Relaxed structures: Ag3AuHg2O8

A uniaxial stress strained Ag3AuHg2O8 along [100]. Positive strain is tensile. Indices refer to the conventional cell of the ordered crystal (P-1). On the tetragonal axes of the simpler crystal in which Au and Ag aren't told apart, [100] is of the type <100>. The atoms and the rest of the lattice relaxed, so that the only stress is the imposed one.

Ag3AuHg2O8 (P-1), -2% uniaxial strain along [100], relaxed in HSE06 (VASP):
{"group": "P-1", "cell": {"a": 5.863, "b": 6.049, "c": 6.561, "alpha": 116.87, "beta": 115.89, "gamma": 91.03}, "sites": [["Ag", "1a", 0, 0, 0], ["Ag", "1c", 0, 0.5, 0], ["Ag", "1g", 0, 0.5, 0.5], ["Au", "1h", 0.5, 0.5, 0.5], ["Hg", "2i", 0.3729, 0.1231, 0.7497], ["O", "2i", 0.0077, 0.7103, 0.3407], ["O", "2i", 0.212, 0.8234, 0.8439], ["O", "2i", 0.3314, 0.133, 0.3421], ["O", "2i", 0.3692, 0.4826, 0.1584]]}

Ag3AuHg2O8 (P-1), -2% uniaxial strain along [100], relaxed in PBEsol (VASP):
{"group": "P-1", "cell": {"a": 5.821, "b": 6.017, "c": 6.543, "alpha": 116.47, "beta": 115.59, "gamma": 91.41}, "sites": [["Ag", "1a", 0, 0, 0], ["Ag", "1c", 0, 0.5, 0], ["Ag", "1g", 0, 0.5, 0.5], ["Au", "1h", 0.5, 0.5, 0.5], ["Hg", "2i", 0.3719, 0.1216, 0.7489], ["O", "2i", 0.0076, 0.7156, 0.3413], ["O", "2i", 0.2172, 0.8245, 0.8454], ["O", "2i", 0.3326, 0.13, 0.3437], ["O", "2i", 0.3743, 0.4844, 0.1585]]}

Ag3AuHg2O8 (P-1), -2% uniaxial strain along [100], relaxed in r2SCAN (VASP):
{"group": "P-1", "cell": {"a": 5.853, "b": 6.045, "c": 6.574, "alpha": 116.49, "beta": 115.57, "gamma": 91.45}, "sites": [["Ag", "1a", 0, 0, 0], ["Ag", "1c", 0, 0.5, 0], ["Ag", "1g", 0, 0.5, 0.5], ["Au", "1h", 0.5, 0.5, 0.5], ["Hg", "2i", 0.3722, 0.1219, 0.7489], ["O", "2i", 0.0096, 0.7155, 0.3422], ["O", "2i", 0.2167, 0.823, 0.8463], ["O", "2i", 0.3309, 0.1308, 0.3446], ["O", "2i", 0.3726, 0.4817, 0.1574]]}

Ag3AuHg2O8 (P-1), -1% uniaxial strain along [100], relaxed in HSE06 (VASP):
{"group": "P-1", "cell": {"a": 5.923, "b": 6.023, "c": 6.56, "alpha": 116.81, "beta": 116.23, "gamma": 90.91}, "sites": [["Ag", "1a", 0, 0, 0], ["Ag", "1c", 0, 0.5, 0], ["Ag", "1g", 0, 0.5, 0.5], ["Au", "1h", 0.5, 0.5, 0.5], ["Hg", "2i", 0.3727, 0.1229, 0.7494], ["O", "2i", 0.01, 0.7113, 0.3416], ["O", "2i", 0.2114, 0.825, 0.8447], ["O", "2i", 0.3298, 0.1329, 0.3432], ["O", "2i", 0.3676, 0.4833, 0.1575]]}

Ag3AuHg2O8 (P-1), -1% uniaxial strain along [100], relaxed in PBEsol (VASP):
{"group": "P-1", "cell": {"a": 5.88, "b": 5.988, "c": 6.548, "alpha": 116.47, "beta": 116.01, "gamma": 91.11}, "sites": [["Ag", "1a", 0, 0, 0], ["Ag", "1c", 0, 0.5, 0], ["Ag", "1g", 0, 0.5, 0.5], ["Au", "1h", 0.5, 0.5, 0.5], ["Hg", "2i", 0.3721, 0.1218, 0.7491], ["O", "2i", 0.0088, 0.7163, 0.3418], ["O", "2i", 0.2163, 0.8258, 0.8459], ["O", "2i", 0.3317, 0.1296, 0.3442], ["O", "2i", 0.3728, 0.4851, 0.1579]]}

Ag3AuHg2O8 (P-1), -1% uniaxial strain along [100], relaxed in r2SCAN (VASP):
{"group": "P-1", "cell": {"a": 5.913, "b": 6.015, "c": 6.579, "alpha": 116.48, "beta": 115.99, "gamma": 91.16}, "sites": [["Ag", "1a", 0, 0, 0], ["Ag", "1c", 0, 0.5, 0], ["Ag", "1g", 0, 0.5, 0.5], ["Au", "1h", 0.5, 0.5, 0.5], ["Hg", "2i", 0.3724, 0.1221, 0.7492], ["O", "2i", 0.011, 0.7162, 0.3427], ["O", "2i", 0.2159, 0.8244, 0.8468], ["O", "2i", 0.3299, 0.1305, 0.3451], ["O", "2i", 0.3712, 0.4824, 0.1568]]}

Ag3AuHg2O8 (P-1), +1% uniaxial strain along [100], relaxed in HSE06 (VASP):
{"group": "P-1", "cell": {"a": 5.977, "b": 6.043, "c": 6.555, "alpha": 116.9, "beta": 116.67, "gamma": 90.79}, "sites": [["Ag", "1c", 0, 0.5, 0], ["Ag", "1g", 0, 0.5, 0.5], ["Ag", "1h", 0.5, 0.5, 0.5], ["Au", "1a", 0, 0, 0], ["Hg", "2i", 0.3773, 0.1276, 0.7511], ["O", "2i", 0.0163, 0.1358, 0.3449], ["O", "2i", 0.2135, 0.516, 0.8444], ["O", "2i", 0.3279, 0.7105, 0.3472], ["O", "2i", 0.3665, 0.1739, 0.1537]]}

Ag3AuHg2O8 (P-1), +1% uniaxial strain along [100], relaxed in PBEsol (VASP):
{"group": "P-1", "cell": {"a": 5.932, "b": 5.999, "c": 6.555, "alpha": 116.8, "beta": 116.43, "gamma": 90.62}, "sites": [["Ag", "1c", 0, 0.5, 0], ["Ag", "1g", 0, 0.5, 0.5], ["Ag", "1h", 0.5, 0.5, 0.5], ["Au", "1a", 0, 0, 0], ["Hg", "2i", 0.378, 0.1276, 0.7506], ["O", "2i", 0.0138, 0.1303, 0.3436], ["O", "2i", 0.2179, 0.5121, 0.8432], ["O", "2i", 0.3286, 0.7149, 0.3472], ["O", "2i", 0.3708, 0.1705, 0.1543]]}

Ag3AuHg2O8 (P-1), +1% uniaxial strain along [100], relaxed in r2SCAN (VASP):
{"group": "P-1", "cell": {"a": 5.959, "b": 6.032, "c": 6.585, "alpha": 116.76, "beta": 116.44, "gamma": 90.69}, "sites": [["Ag", "1c", 0, 0.5, 0], ["Ag", "1g", 0, 0.5, 0.5], ["Ag", "1h", 0.5, 0.5, 0.5], ["Au", "1a", 0, 0, 0], ["Hg", "2i", 0.3777, 0.1273, 0.7506], ["O", "2i", 0.0164, 0.1318, 0.3446], ["O", "2i", 0.2178, 0.5145, 0.8442], ["O", "2i", 0.3273, 0.7147, 0.3482], ["O", "2i", 0.3697, 0.1727, 0.1531]]}

Ag3AuHg2O8 (P-1), +2% uniaxial strain along [100], relaxed in HSE06 (VASP):
{"group": "P-1", "cell": {"a": 5.957, "b": 6.103, "c": 6.549, "alpha": 117.19, "beta": 116.58, "gamma": 90.82}, "sites": [["Ag", "1c", 0, 0.5, 0], ["Ag", "1g", 0, 0.5, 0.5], ["Ag", "1h", 0.5, 0.5, 0.5], ["Au", "1a", 0, 0, 0], ["Hg", "2i", 0.3775, 0.1279, 0.7516], ["O", "2i", 0.0164, 0.1377, 0.3463], ["O", "2i", 0.2147, 0.5196, 0.8462], ["O", "2i", 0.3295, 0.7102, 0.3487], ["O", "2i", 0.3658, 0.1762, 0.1517]]}

Ag3AuHg2O8 (P-1), +2% uniaxial strain along [100], relaxed in PBEsol (VASP):
{"group": "P-1", "cell": {"a": 5.906, "b": 6.059, "c": 6.556, "alpha": 117.17, "beta": 116.4, "gamma": 90.45}, "sites": [["Ag", "1c", 0, 0.5, 0], ["Ag", "1g", 0, 0.5, 0.5], ["Ag", "1h", 0.5, 0.5, 0.5], ["Au", "1a", 0, 0, 0], ["Hg", "2i", 0.3779, 0.1276, 0.7506], ["O", "2i", 0.0134, 0.1319, 0.3446], ["O", "2i", 0.2188, 0.5142, 0.8442], ["O", "2i", 0.3301, 0.7144, 0.3482], ["O", "2i", 0.3708, 0.1718, 0.1532]]}

Ag3AuHg2O8 (P-1), +2% uniaxial strain along [100], relaxed in r2SCAN (VASP):
{"group": "P-1", "cell": {"a": 5.934, "b": 6.092, "c": 6.585, "alpha": 117.12, "beta": 116.41, "gamma": 90.53}, "sites": [["Ag", "1c", 0, 0.5, 0], ["Ag", "1g", 0, 0.5, 0.5], ["Ag", "1h", 0.5, 0.5, 0.5], ["Au", "1a", 0, 0, 0], ["Hg", "2i", 0.3777, 0.1273, 0.7505], ["O", "2i", 0.016, 0.1334, 0.3456], ["O", "2i", 0.2188, 0.5169, 0.8453], ["O", "2i", 0.3288, 0.7142, 0.3492], ["O", "2i", 0.3695, 0.1742, 0.1519]]}

Ag3AuHg2O8 (P-1), +2% uniaxial strain along [100], other dimensions held, relaxed in HSE06 (VASP):
{"group": "P-1", "cell": {"a": 5.997, "b": 6.103, "c": 6.586, "alpha": 117.02, "beta": 116.59, "gamma": 90.85}, "sites": [["Ag", "1c", 0, 0.5, 0], ["Ag", "1g", 0, 0.5, 0.5], ["Ag", "1h", 0.5, 0.5, 0.5], ["Au", "1a", 0, 0, 0], ["Hg", "2i", 0.3779, 0.1284, 0.7526], ["O", "2i", 0.0119, 0.1365, 0.3424], ["O", "2i", 0.2112, 0.5143, 0.8425], ["O", "2i", 0.3303, 0.7074, 0.3447], ["O", "2i", 0.366, 0.1741, 0.1554]]}

Ag3AuHg2O8 (P-1), +2% uniaxial strain along [100], other dimensions held, relaxed in PBEsol (VASP):
{"group": "P-1", "cell": {"a": 5.96, "b": 6.058, "c": 6.578, "alpha": 116.87, "beta": 116.32, "gamma": 90.86}, "sites": [["Ag", "1c", 0, 0.5, 0], ["Ag", "1g", 0, 0.5, 0.5], ["Ag", "1h", 0.5, 0.5, 0.5], ["Au", "1a", 0, 0, 0], ["Hg", "2i", 0.3783, 0.1282, 0.7516], ["O", "2i", 0.0104, 0.1315, 0.3419], ["O", "2i", 0.2158, 0.5109, 0.8417], ["O", "2i", 0.3307, 0.7119, 0.3455], ["O", "2i", 0.37, 0.1704, 0.1557]]}

Ag3AuHg2O8 (P-1), +2% uniaxial strain along [100], other dimensions held, relaxed in r2SCAN (VASP):
{"group": "P-1", "cell": {"a": 5.987, "b": 6.092, "c": 6.609, "alpha": 116.85, "beta": 116.35, "gamma": 90.9}, "sites": [["Ag", "1c", 0, 0.5, 0], ["Ag", "1g", 0, 0.5, 0.5], ["Ag", "1h", 0.5, 0.5, 0.5], ["Au", "1a", 0, 0, 0], ["Hg", "2i", 0.3781, 0.1279, 0.7515], ["O", "2i", 0.0131, 0.1329, 0.343], ["O", "2i", 0.2159, 0.5136, 0.8429], ["O", "2i", 0.3294, 0.7119, 0.3466], ["O", "2i", 0.3689, 0.1728, 0.1543]]}
